Relaxed point defects in MgZnAl2Ga2Te2Se6 (P1)

Each is one defect in a periodic cell, named by the atoms that it adds and removes. Nearby atoms may have rearranged, and its site needn't be the most stable one. Unless it was free, the lattice is the bulk crystal's, which may come from another functional.

Al in place of one Se atom (Al9Ga8Mg4Se23Te8Zn4, charge -1), loosely relaxed in r2SCAN+rVV10:
56
Lattice="8.112 -8.0542 0.0035 8.285 8.0445 0.0019 0.0128 -7.8508 11.0825" pbc="T T T"
Zn 4.019 -4.006 0.037
Mg 8.168 0.056 0.021
Zn 12.165 -3.85 0.111
Al 3.994 0.101 0.095
Al 8.088 4.211 0.059
Se 6.034 -3.991 1.44
Te 9.965 -4.188 1.53
Te 14.224 -0.248 1.506
Se 2.05 0.083 1.523
Se 10.279 0.058 1.487
Al 6.014 4.386 1.49
Te 10.223 3.887 1.559
Te 6.014 0.166 1.698
Ga 6.039 -5.979 2.831
Ga 10.122 -1.965 2.823
Ga 2.012 -1.939 2.863
Ga 6.098 2.523 3.07
Se 12.238 -2.142 4.033
Se 8.095 -6.036 4.124
Se 3.965 -5.9 4.072
Se 4.094 -2.043 4.103
Se 8.059 -9.976 4.189
Se 12.059 -5.937 4.247
Se 8.109 -1.882 4.188
Se 8.237 2.031 4.266
Al 3.959 -3.965 5.513
Zn 8.163 -3.959 5.548
Mg 12.387 0.003 5.454
Zn 8.124 -12.031 5.631
Al 7.998 -7.972 5.567
Al 12.061 -3.994 5.567
Mg 4.169 0.024 5.616
Al 8.152 0.079 5.622
Se 6.1 -7.852 7.029
Se 2.062 -3.813 6.989
Se 10.163 -3.795 7.008
Te 6.038 -4.072 7.094
Te 14.196 -4.018 7.101
Se 6.248 0.177 7.072
Te 10.007 -8.034 7.19
Te 10.244 -0.023 7.16
Ga 6.002 -9.833 8.422
Ga 2.038 -5.784 8.405
Ga 10.128 -5.753 8.441
Ga 6.136 -1.82 8.423
Se 8.301 -1.888 9.49
Se 8.018 -13.784 9.593
Se 12.093 -9.768 9.553
Se 8.068 -9.946 9.673
Se 12.238 -5.857 9.682
Se 8.108 -5.652 9.729
Se 3.999 -9.756 9.789
Se 4.029 -5.79 9.762
Al 12.132 -7.872 11.022
Mg 8.382 0.177 10.97
Al 7.938 -11.885 11.055

Al in place of one Se atom (Al9Ga8Mg4Se23Te8Zn4, charge -3), relaxed in r2SCAN+rVV10:
56
Lattice="8.112 -8.0542 0.0035 8.285 8.0445 0.0019 0.0128 -7.8508 11.0825" pbc="T T T"
Mg 8.124 0.032 0.038
Zn 4.047 -3.967 0.091
Zn 12.117 -4.041 0.089
Al 12.134 -0.223 0.058
Mg 16.23 0.026 0.086
Al 3.927 0.058 0.086
Al 5.971 4.494 1.326
Se 6.009 -3.531 1.376
Te 9.861 -4.192 1.489
Se 10.223 -0.017 1.528
Se 1.989 0.058 1.521
Te 10.162 3.91 1.523
Te 14.108 -0.86 1.634
Te 5.959 0.283 1.685
Ga 6.652 -5.956 2.327
Ga 10.04 -2.027 2.878
Ga 1.974 -1.947 2.882
Ga 6.041 2.695 2.989
Se 4.316 -5.836 3.892
Se 4.07 -2.052 4.092
Se 12.05 -5.866 4.235
Se 12.096 -2.131 4.168
Se 8.161 2.057 4.234
Se 8.09 -9.913 4.284
Se 8.051 -1.946 4.274
Se 8.349 -5.94 4.369
Mg 12.411 0.165 5.309
Al 4.022 -4.065 5.409
Mg 4.176 0.052 5.529
Al 8.09 -7.877 5.65
Zn 0.02 -3.973 5.621
Al 12.047 -3.993 5.649
Al 8.1 0.094 5.58
Zn 8.264 -3.975 5.771
Se 2.102 -3.877 6.92
Se 6.087 -7.846 6.986
Te 10.235 0.002 7.036
Te 6.02 -4.054 7.139
Te 14.214 -4.014 7.124
Se 6.209 0.187 7.052
Te 10.127 -8.079 7.235
Se 10.278 -3.796 7.232
Ga 5.975 -9.795 8.399
Ga 1.935 -5.824 8.376
Ga 6.089 -1.808 8.444
Ga 10.28 -5.845 8.536
Se 12.03 -9.854 9.547
Se 8.263 -1.789 9.498
Se 7.951 -13.777 9.641
Se 8.094 -9.883 9.558
Se 3.941 -9.751 9.726
Se 3.939 -5.875 9.707
Se 8.186 -5.709 9.689
Se 12.327 -5.966 9.884
Al 7.823 -11.763 11.011
Al 8.047 -3.667 11.039

Al in place of one Se atom (Al9Ga8Mg4Se23Te8Zn4, charge +2, atomic moments summing to 0.5 μB), relaxed in r2SCAN+rVV10:
56
Lattice="8.112 -8.0542 0.0035 8.285 8.0445 0.0019 0.0128 -7.8508 11.0825" pbc="T T T"
Mg 8.186 0.033 0.023
Al 3.988 0.046 0.089
Al 8.044 4.195 0.07
Se 6.033 -4.007 1.422
Te 14.275 -0.192 1.482
Se 2.055 0.09 1.524
Se 10.296 0.058 1.512
Te 10.057 -4.246 1.558
Te 10.158 3.838 1.557
Te 6.022 0.265 1.686
Al 14.556 -2.866 2.483
Ga 2.055 -1.962 2.784
Ga 10.182 -1.968 2.79
Ga 6.047 -5.919 2.902
Ga 6.109 2.572 3.008
Se 3.939 -5.896 4.045
Se 12.356 -2.131 4.022
Se 8.122 -6.051 4.125
Se 4.082 -2.036 4.063
Se 8.161 -1.939 4.123
Se 8.042 -10.053 4.16
Se 12.09 -5.847 4.171
Se 8.23 2.039 4.191
Al 3.951 -3.957 5.48
Al 8.101 0.049 5.534
Mg 4.149 0.066 5.537
Mg 12.393 0.054 5.484
Al 7.946 -7.95 5.591
Zn 8.214 -3.969 5.551
Al 12.11 -3.993 5.616
Zn 8.3 3.966 5.676
Te 6.048 -4.115 7.034
Se 2.066 -3.805 6.981
Se 10.187 -3.782 7.023
Se 6.225 0.165 7.021
Se 6.087 -7.868 7.069
Te 14.224 -4.07 7.138
Te 10.181 -0.069 7.102
Te 10.008 -8.076 7.168
Ga 1.997 -5.828 8.307
Ga 6.184 -1.866 8.303
Ga 6.03 -9.874 8.441
Ga 10.071 -5.763 8.431
Se 8.263 -1.934 9.531
Se 8.037 -13.793 9.577
Se 12.225 -9.828 9.632
Se 4.076 -5.915 9.614
Se 8.103 -9.963 9.689
Se 12.2 -5.917 9.661
Se 4.004 -9.796 9.785
Se 8.022 -5.657 9.751
Zn 11.725 -11.886 10.71
Mg 0.162 -7.867 10.918
Al 7.962 -11.909 11.054
Al 12.115 -7.883 11.05
Zn 12.305 -3.87 11.076

Al in place of one Se atom (Al9Ga8Mg4Se23Te8Zn4, charge +4, atomic moments summing to 0.4 μB), loosely relaxed in r2SCAN+rVV10:
56
Lattice="8.112 -8.0542 0.0035 8.285 8.0445 0.0019 0.0128 -7.8508 11.0825" pbc="T T T"
Al 3.947 0.012 0.049
Zn 12.326 3.965 0.008
Se 6.038 -3.955 1.441
Te 14.269 -0.065 1.473
Se 10.293 0.104 1.534
Te 10.113 3.808 1.548
Te 10.04 -4.228 1.584
Te 6.07 0.049 1.579
Se 2.068 0.129 1.552
Ga 2.004 -1.94 2.74
Ga 10.077 -1.936 2.759
Al 14.306 -2.276 2.903
Ga 6.035 -5.831 2.952
Ga 6.142 2.058 3.141
Se 3.9 -5.88 4.037
Se 4.039 -2.079 3.993
Se 8.123 -6.016 4.142
Se 12.096 -5.809 4.104
Se 12.218 -2.023 4.171
Se 8.115 -1.925 4.154
Se 8.28 2.048 4.206
Se 8.049 -10.002 4.258
Mg 4.17 0.029 5.437
Al 3.91 -3.953 5.475
Mg 4.109 -7.856 5.602
Al 7.96 -7.888 5.64
Zn 8.196 -3.957 5.573
Al 12.151 -3.993 5.646
Al 8.106 0.033 5.584
Zn 8.279 3.969 5.736
Te 6.008 -4.106 7.026
Se 2.052 -3.816 7.001
Se 10.21 -3.84 7.011
Se 6.183 0.19 7.004
Te 10.085 -8.166 7.091
Se 6.116 -7.854 7.131
Te 14.225 -4.09 7.175
Te 10.168 -0.07 7.156
Ga 10.241 -5.888 8.301
Ga 1.983 -5.824 8.35
Ga 6.058 -1.859 8.256
Ga 6.028 -9.879 8.464
Se 8.101 -5.791 9.493
Se 8.136 -1.859 9.536
Se 8.013 -13.8 9.599
Se 8.131 -9.994 9.646
Se 12.16 -9.831 9.645
Se 4.079 -5.917 9.636
Se 12.267 -5.932 9.675
Se 3.967 -9.834 9.763
Al 8.605 -3.825 10.61
Zn 11.701 -11.894 10.73
Mg 8.297 -7.85 11.022
Al 12.089 -7.893 11.047
Mg 0.192 -7.838 10.962
Al 7.959 -11.905 11.057

Al in place of one Te atom (Al9Ga8Mg4Se24Te7Zn4, charge +1), relaxed in r2SCAN+rVV10:
56
Lattice="8.112 -8.0542 0.0035 8.285 8.0445 0.0019 0.0128 -7.8508 11.0825" pbc="T T T"
Mg 8.293 -0.109 0.01
Al 3.958 0.024 0.027
Al 8.05 -4.299 0.129
Al 12.124 -0.017 0.107
Se 6.037 -3.857 1.423
Se 6.179 4.234 1.405
Se 2.039 0.193 1.491
Te 10.184 3.954 1.53
Se 10.273 -0.231 1.585
Te 6.005 -0.055 1.598
Te 14.235 -0.059 1.633
Al 9.613 -4.716 2.265
Ga 5.926 -5.795 2.804
Ga 6.078 2.233 2.777
Ga 1.965 -1.859 2.864
Ga 10.241 -2.333 2.988
Se 12.009 -5.694 3.949
Se 8.018 -9.853 4.147
Se 3.926 -5.829 4.139
Se 8.082 -5.774 4.113
Se 4.057 -2 4.057
Se 8.113 2.158 4.108
Se 12.36 -1.986 4.156
Se 8.095 -1.813 4.186
Mg 4.156 0.175 5.396
Al 3.895 -3.884 5.528
Al 8.09 0.175 5.521
Zn 8.042 -11.919 5.564
Mg 4.149 -7.933 5.583
Al 8.096 -7.913 5.563
Al 12.14 -3.852 5.561
Zn 8.145 -3.729 5.669
Se 1.969 -3.755 6.966
Se 10.219 -3.784 7.016
Se 6.178 0.277 6.98
Te 10.132 -8.022 7.134
Se 6.238 -7.849 7.085
Te 14.221 -4.072 7.124
Te 5.982 -4.014 7.12
Te 10.146 0.038 7.111
Ga 1.863 -5.742 8.338
Ga 6.112 -1.728 8.33
Ga 10.187 -5.761 8.419
Ga 6.153 -9.899 8.471
Se 7.897 -13.863 9.55
Se 8.202 -1.934 9.565
Se 4.015 -9.775 9.678
Se 12.166 -9.783 9.662
Se 3.918 -5.861 9.702
Se 8.121 -5.793 9.687
Se 8.21 -10.148 9.764
Se 12.223 -5.904 9.751
Zn 4.596 -3.819 10.723
Al 8.126 -3.818 11.031
Mg 8.303 0.172 11.001
Zn 4.049 -11.838 11.068

Al in place of one Te atom (Al9Ga8Mg4Se24Te7Zn4, charge +3), relaxed in r2SCAN+rVV10:
56
Lattice="8.112 -8.0542 0.0035 8.285 8.0445 0.0019 0.0128 -7.8508 11.0825" pbc="T T T"
Zn 4.096 -3.989 0.04
Al 12.214 0.04 0.006
Al 8.135 -4.23 0.254
Se 1.993 0.11 1.417
Se 10.258 0.152 1.438
Se 6.186 4.244 1.405
Se 6.107 -3.875 1.517
Te 10.197 3.957 1.531
Te 5.965 -0.077 1.604
Te 14.225 -0.094 1.632
Al 9.736 -5.567 2.253
Ga 6.069 2.231 2.719
Ga 5.924 -5.849 2.835
Ga 1.929 -1.925 2.931
Ga 10.228 -1.382 3.205
Se 11.926 -5.681 3.895
Se 4.042 -2.005 4.054
Se 12.32 -1.972 4.08
Se 8.102 -1.83 4.129
Se 8.08 2.133 4.085
Se 7.979 -9.886 4.168
Se 3.924 -5.88 4.157
Se 8.086 -5.924 4.167
Mg 4.119 0.163 5.403
Al 3.88 -3.903 5.514
Al 12.051 -3.847 5.549
Al 8.049 0.202 5.546
Al 8.095 -7.997 5.647
Zn 16.34 -3.91 5.56
Zn 8.202 -3.813 5.636
Mg 4.195 -7.924 5.677
Te 6.004 -4.024 7.042
Se 1.964 -3.74 6.957
Se 10.198 -3.745 7.034
Se 6.154 0.263 6.988
Te 14.189 -4.093 7.053
Te 10.119 0.049 7.118
Te 10.154 -8.033 7.181
Se 6.257 -7.909 7.176
Ga 1.873 -5.711 8.338
Ga 6.105 -1.766 8.316
Ga 10.192 -5.753 8.421
Ga 6.168 -9.974 8.508
Se 8.21 -1.949 9.524
Se 7.951 -13.767 9.648
Se 8.101 -5.742 9.64
Se 4.025 -9.816 9.687
Se 12.151 -9.787 9.653
Se 3.945 -5.846 9.667
Se 12.271 -5.836 9.699
Se 8.262 -10.154 9.817
Zn 4.603 -3.807 10.727
Mg 8.214 0.152 10.917
Mg 8.195 -7.906 11.014
Al 4.003 -7.818 11.036
Al 8.138 -3.805 11.026

Al in place of one Te atom (Al9Ga8Mg4Se24Te7Zn4, charge +5), relaxed in r2SCAN+rVV10:
56
Lattice="8.112 -8.0542 0.0035 8.285 8.0445 0.0019 0.0128 -7.8508 11.0825" pbc="T T T"
Al 12.174 0.04 0.004
Se 6.078 -3.79 1.435
Se 10.209 0.138 1.419
Se 6.212 4.248 1.436
Se 2.032 0.032 1.462
Te 10.179 3.884 1.548
Te 6.005 -0.12 1.619
Te 14.187 -0.129 1.65
Ga 6.292 2.193 2.65
Ga 5.915 -5.839 2.674
Ga 1.932 -2.049 2.99
Al 10.111 -6.45 3.216
Ga 10.149 -1.369 3.203
Se 12.248 -2.058 3.985
Se 4.083 -2.014 4.032
Se 3.983 -5.809 4.072
Se 12.183 -5.807 4.115
Se 8.171 2.131 4.142
Se 7.958 -9.892 4.173
Se 8.057 -5.881 4.216
Se 8.042 -1.809 4.164
Mg 4.153 -7.933 5.473
Al 3.934 -3.89 5.51
Zn 8.069 -11.939 5.585
Al 12.018 -3.798 5.614
Mg 4.256 -0.01 5.586
Al 8.07 0.204 5.602
Al 8.022 -8.009 5.665
Zn 8.214 -3.688 5.741
Se 2.009 -3.714 6.942
Te 10.12 -8.001 7.139
Se 6.124 -7.733 7.064
Te 6.018 -3.996 7.084
Te 14.167 -4.003 7.052
Se 10.201 -3.706 7.103
Te 10.193 0.037 7.087
Se 6.229 0.314 7.112
Ga 5.957 -9.781 8.32
Ga 2.004 -5.706 8.258
Ga 10.182 -5.747 8.434
Ga 6.148 -1.745 8.378
Se 8.114 -9.992 9.489
Se 8.068 -13.841 9.591
Se 8.084 -5.721 9.62
Se 8.259 -1.903 9.57
Se 3.924 -9.754 9.687
Se 12.158 -9.782 9.661
Se 4.014 -5.819 9.666
Se 12.27 -5.832 9.694
Al 7.459 -11.895 10.642
Zn 4.637 -3.785 10.745
Mg 8.172 -7.886 10.967
Mg 16.284 -7.883 10.998
Al 4.078 -7.77 11.026
Al 8.146 -3.789 11.021
Zn 12.282 -3.76 11.078

Al in place of one Te atom (Al9Ga8Mg4Se24Te7Zn4, charge -1), relaxed in r2SCAN+rVV10:
56
Lattice="8.112 -8.0542 0.0035 8.285 8.0445 0.0019 0.0128 -7.8508 11.0825" pbc="T T T"
Al 7.986 -4.167 0.092
Al 12.112 -0.026 0.054
Zn 12.213 -4.139 0.168
Al 10.15 -4.035 1.394
Se 5.984 -3.896 1.421
Se 6.231 4.184 1.419
Se 2.057 0.164 1.451
Te 10.171 3.928 1.531
Te 6.003 -0.06 1.592
Te 14.208 -0.067 1.609
Se 10.262 -0.019 1.554
Ga 5.996 -5.83 2.843
Ga 1.962 -1.859 2.823
Ga 6.126 2.233 2.813
Ga 10.189 -2.146 2.939
Se 12.102 -5.723 4.01
Se 8.1 -5.884 4.113
Se 3.939 -5.816 4.126
Se 4.037 -1.991 4.066
Se 8.034 -9.879 4.156
Se 12.313 -1.942 4.181
Se 8.083 -1.799 4.214
Se 8.156 2.107 4.162
Mg 4.159 0.178 5.433
Al 8.039 -7.881 5.532
Al 3.906 -3.882 5.53
Al 12.147 -3.856 5.537
Zn 8.083 -11.94 5.575
Mg 4.104 -7.9 5.592
Zn 8.143 -3.834 5.574
Al 8.069 0.147 5.591
Se 1.999 -3.792 6.99
Se 10.208 -3.811 6.976
Se 6.156 0.233 7.039
Te 10.094 -8.05 7.119
Se 6.189 -7.821 7.067
Te 5.998 -4.007 7.09
Te 14.228 -4.04 7.103
Te 10.139 0.019 7.154
Ga 6.081 -9.85 8.424
Ga 1.974 -5.773 8.421
Ga 10.19 -5.782 8.383
Ga 6.07 -1.772 8.411
Se 7.957 -13.84 9.573
Se 4.099 -5.906 9.608
Se 8.125 -5.782 9.65
Se 8.199 -1.945 9.585
Se 8.123 -10.067 9.686
Se 3.987 -9.817 9.688
Se 12.232 -5.905 9.703
Se 12.186 -9.859 9.761
Al 8.106 -3.838 11.039
Mg 8.301 0.176 11.01
Mg 8.28 -7.928 11.076
Al 3.976 -7.817 11.053
Zn 12.306 -3.841 11.079

Al in place of one Te atom (Al9Ga8Mg4Se24Te7Zn4, charge -3), loosely relaxed in r2SCAN+rVV10:
56
Lattice="8.112 -8.0542 0.0035 8.285 8.0445 0.0019 0.0128 -7.8508 11.0825" pbc="T T T"
Zn 4.123 -4.026 0.035
Al 3.914 0.031 0.04
Mg 15.95 0.008 0.258
Al 12.637 0.024 0.407
Se 1.987 0.106 1.434
Se 6.147 4.11 1.448
Te 10.058 -4.114 1.515
Se 6.084 -3.959 1.469
Se 10.29 0.091 1.462
Te 10.171 3.957 1.535
Te 6.027 -0.1 1.577
Ga 5.935 -6.492 2.235
Al 14.245 -0.875 2.161
Ga 10.139 -1.856 2.803
Ga 1.96 -1.842 2.835
Ga 6.13 2.142 2.882
Se 3.951 -5.717 4.021
Se 12.145 -5.851 4.113
Se 12.225 -2.043 4.097
Se 4.014 -1.94 4.116
Se 8.136 -5.976 4.161
Se 8.138 -1.891 4.196
Se 8.197 2.077 4.17
Se 8.069 -9.912 4.25
Mg 4.165 -7.816 5.319
Al 3.893 -3.919 5.483
Zn 8.123 -11.985 5.626
Mg 12.266 -7.931 5.596
Al 8.083 -7.83 5.578
Zn 8.221 -4.024 5.559
Al 12.084 -3.932 5.558
Al 8.14 0.089 5.573
Se 6.123 -7.855 7.001
Te 6.013 -4.006 7.044
Se 2.021 -3.778 7.033
Se 10.214 -3.771 7.035
Se 6.251 0.181 7.047
Te 14.21 -4.049 7.098
Te 10.251 0.042 7.086
Te 10.086 -8.007 7.26
Ga 6.003 -9.83 8.385
Ga 1.966 -5.771 8.432
Ga 6.113 -1.835 8.446
Ga 10.244 -5.717 8.509
Se 8.084 -9.98 9.611
Se 8.217 -1.841 9.634
Se 8.018 -13.846 9.7
Se 3.97 -9.799 9.717
Se 4.059 -5.861 9.709
Se 8.088 -5.688 9.668
Se 12.215 -9.751 9.751
Se 12.266 -5.893 9.793
Mg 8.289 -7.845 11.039
Al 7.918 -11.883 11.067
Zn 12.218 -11.801 11.066
Al 8.099 -3.739 11.061

Al in place of one Te atom (Al9Ga8Mg4Se24Te7Zn4, charge +2, atomic moments summing to 0.5 μB), relaxed in r2SCAN+rVV10:
56
Lattice="8.112 -8.0542 0.0035 8.285 8.0445 0.0019 0.0128 -7.8508 11.0825" pbc="T T T"
Zn 4.062 -3.971 0.02
Al 3.964 0.072 0.005
Al 8.031 -4.196 0.123
Al 12.137 -0.015 0.079
Se 6.173 4.246 1.418
Se 6.08 -3.842 1.477
Se 10.261 -0.243 1.547
Se 2.019 0.293 1.498
Te 10.186 4.029 1.538
Te 5.981 -0.056 1.604
Te 14.224 -0.074 1.641
Al 9.789 -5.092 2.371
Ga 5.937 -5.818 2.811
Ga 6.079 2.235 2.762
Ga 10.183 -2.323 2.898
Ga 1.948 -1.812 2.913
Se 11.982 -5.716 3.973
Se 3.926 -5.834 4.117
Se 8.086 -5.834 4.145
Se 12.302 -2.059 4.093
Se 4.057 -1.981 4.058
Se 8.088 -1.876 4.138
Se 8.113 2.153 4.085
Se 7.995 -9.852 4.161
Mg 4.124 -7.969 5.522
Al 3.898 -3.887 5.512
Mg 4.144 0.148 5.453
Al 8.112 0.151 5.475
Al 8.081 -7.94 5.608
Al 12.115 -3.86 5.586
Zn 16.335 -3.888 5.56
Zn 8.165 -3.766 5.668
Se 10.212 -3.771 7.04
Se 1.975 -3.741 6.952
Se 6.219 0.27 6.96
Se 6.189 -7.862 7.075
Te 14.222 -4.074 7.12
Te 5.989 -4.02 7.099
Te 10.145 0.041 7.098
Te 10.117 -8.014 7.178
Ga 1.896 -5.725 8.315
Ga 6.13 -1.734 8.316
Ga 10.183 -5.745 8.447
Ga 6.121 -9.891 8.465
Se 7.957 -13.803 9.606
Se 12.177 -9.779 9.641
Se 8.216 -1.912 9.56
Se 4.003 -9.769 9.706
Se 3.953 -5.84 9.667
Se 8.106 -5.754 9.692
Se 8.212 -10.102 9.753
Se 12.229 -5.877 9.768
Zn 4.605 -3.8 10.72
Al 8.123 -3.786 11.038
Mg 8.266 0.184 10.996
Mg 8.267 -7.912 11.083

Al in place of one Te atom (Al9Ga8Mg4Se24Te7Zn4, charge +4, atomic moments summing to 0.4 μB), relaxed in r2SCAN+rVV10:
56
Lattice="8.112 -8.0542 0.0035 8.285 8.0445 0.0019 0.0128 -7.8508 11.0825" pbc="T T T"
Se 6.054 -3.785 1.434
Se 2.026 0.032 1.399
Se 10.206 0.119 1.411
Se 6.211 4.253 1.438
Te 10.182 3.882 1.536
Te 5.997 -0.089 1.61
Te 14.187 -0.096 1.64
Ga 5.923 -5.821 2.718
Ga 6.241 2.213 2.704
Ga 1.947 -1.999 2.919
Ga 10.16 -1.381 3.207
Al 10.124 -6.905 3.574
Se 4.083 -2.005 4.028
Se 12.262 -2.034 4.002
Se 7.976 -9.888 4.145
Se 3.947 -5.807 4.069
Se 12.219 -5.769 4.112
Se 8.184 2.126 4.133
Se 8.019 -5.833 4.181
Se 8.046 -1.798 4.161
Mg 4.165 -7.915 5.488
Al 3.924 -3.881 5.494
Zn 8.083 -11.932 5.555
Al 8.075 -7.953 5.589
Al 12.043 -3.815 5.595
Mg 4.217 0.037 5.564
Al 8.071 0.209 5.603
Zn 8.196 -3.73 5.692
Se 2.008 -3.705 6.94
Se 6.171 -7.753 7.032
Te 14.191 -3.989 7.046
Te 6.006 -3.979 7.072
Se 10.195 -3.718 7.062
Te 10.195 0.051 7.096
Se 6.213 0.299 7.096
Te 10.109 -7.994 7.188
Ga 5.99 -9.772 8.316
Ga 2.005 -5.691 8.269
Ga 10.18 -5.73 8.437
Ga 6.138 -1.746 8.379
Se 8.131 -9.998 9.515
Se 8.056 -13.839 9.583
Se 8.075 -5.712 9.615
Se 8.244 -1.908 9.573
Se 12.151 -9.781 9.667
Se 3.95 -9.74 9.664
Se 4.022 -5.815 9.656
Se 12.271 -5.822 9.692
Al 7.447 -11.902 10.655
Zn 4.623 -3.787 10.761
Mg 8.16 -7.874 10.967
Mg 16.301 -7.882 10.998
Al 4.048 -7.769 11.031
Al 8.141 -3.79 11.028
Zn 3.992 -11.785 11.064
Al 12.188 -7.802 11.084

Ga in place of one Mg atom (Al16Ga17Mg7Se48Te16Zn8, charge +1), relaxed in r2SCAN+rVV10:
112
Lattice="8.1857 7.8459 -11.0798 -8.2112 7.8556 -11.0852 -8.0127 8.2528 11.0782" pbc="T T T"
Ga 1.881 13.765 -19.268
Se -0.153 13.844 -17.962
Zn -0.058 11.774 -16.567
Mg -4.061 15.792 -16.608
Al -0.127 15.818 -16.548
Se 1.985 11.91 -15.171
Te -2.214 11.662 -15.06
Se -2.018 15.914 -15.081
Ga 1.953 9.933 -13.768
Ga -6.147 17.991 -13.752
Ga -2.118 13.896 -13.742
Se -4.187 9.835 -12.469
Se 4.029 9.839 -12.467
Se -0.126 9.961 -12.523
Se -0.027 13.766 -12.534
Se -4.175 13.942 -12.443
Se -4.093 17.881 -12.447
Al 3.924 7.874 -11.087
Al -0.151 11.876 -11.092
Ga 8.151 7.85 -11.044
Zn -4.097 11.893 -11.045
Zn 4.085 11.883 -11.031
Al -4.179 15.915 -11.035
Zn -3.998 19.936 -11.043
Se -6.247 7.933 -9.64
Se 2.08 7.959 -9.562
Se -2.063 11.994 -9.64
Se -6.076 15.997 -9.569
Te -2.253 7.764 -9.469
Te 6.048 7.753 -9.488
Te -6.243 11.746 -9.518
Te 1.939 11.754 -9.525
Te -2.111 15.811 -9.465
Te -6.158 19.805 -9.523
Ga 1.94 5.94 -8.216
Ga -2.094 10.037 -8.217
Ga -10.256 10.061 -8.179
Ga -6.163 13.996 -8.205
Ga 2.031 13.993 -8.217
Se -4.198 5.844 -7.003
Se 4.02 5.832 -6.979
Se 4.036 10.035 -6.988
Se -4.166 10.072 -6.959
Se -4.066 13.871 -6.997
Se -4.092 18.129 -6.997
Se -0.112 5.999 -6.906
Se -8.203 9.927 -6.901
Se -0.029 9.92 -6.921
Se -8.218 14.042 -6.903
Se -0.028 14.032 -6.914
Se -8.141 17.982 -6.914
Al 4.01 11.97 -5.557
Mg -12.133 15.992 -5.595
Mg -3.957 16.004 -5.585
Al -4.129 20.032 -5.558
Zn -0.045 3.934 -5.516
Al 3.908 3.922 -5.539
Mg -4.033 7.949 -5.543
Al -0.121 7.969 -5.493
Zn -8.133 11.998 -5.491
Al -4.197 11.995 -5.534
Zn 0.058 11.979 -5.514
Al -8.224 16.019 -5.5
Al -0.027 16.015 -5.53
Se 1.978 4.021 -4.079
Se -6.101 12.108 -4.076
Se 2.094 12.085 -4.105
Te -2.193 3.825 -3.999
Se -1.997 8.061 -3.999
Te -10.297 11.851 -3.998
Te -2.079 11.893 -3.971
Se -10.117 16.109 -4.027
Se -1.912 16.135 -4.041
Te -6.241 7.856 -3.908
Te 1.932 7.854 -3.895
Te -6.152 15.911 -3.926
Ga 1.99 2.026 -2.704
Ga -2.107 6.044 -2.661
Ga -6.137 10.136 -2.67
Ga -10.209 14.094 -2.69
Ga -2.024 14.146 -2.692
Se -8.133 13.978 -1.452
Se -0.125 2.003 -1.388
Se -0.014 5.855 -1.444
Se -4.072 10.03 -1.373
Se -8.227 10.17 -1.446
Se -0.023 10.229 -1.429
Se -12.276 14.131 -1.387
Se -4.055 14.142 -1.366
Se 0.082 14.092 -1.382
Se -4.152 6.091 -1.346
Mg 0.113 8.041 -0.054
Al -0.137 3.997 0.042
Mg -8.086 8.047 -0.03
Al -4.166 8.074 0.049
Al -8.257 12.081 -0.016
Zn -3.997 12.078 0.04
Al -0.049 12.11 0.044
Al -12.289 16.114 -0.023
Mg -8.007 16.097 -0.018
Se -10.158 12.21 1.449
Se -2.056 4.136 1.462
Se -6.055 8.16 1.523
Te -6.155 11.966 1.54
Se -1.971 12.213 1.466
Te -2.085 7.965 1.61
Ga -10.186 10.237 2.855
Ga -1.992 10.23 2.874
Se -4.061 6.008 4.071
Se -4.089 10.272 4.093
Se -8.12 10.136 4.151
Te -6.145 8.026 7.129
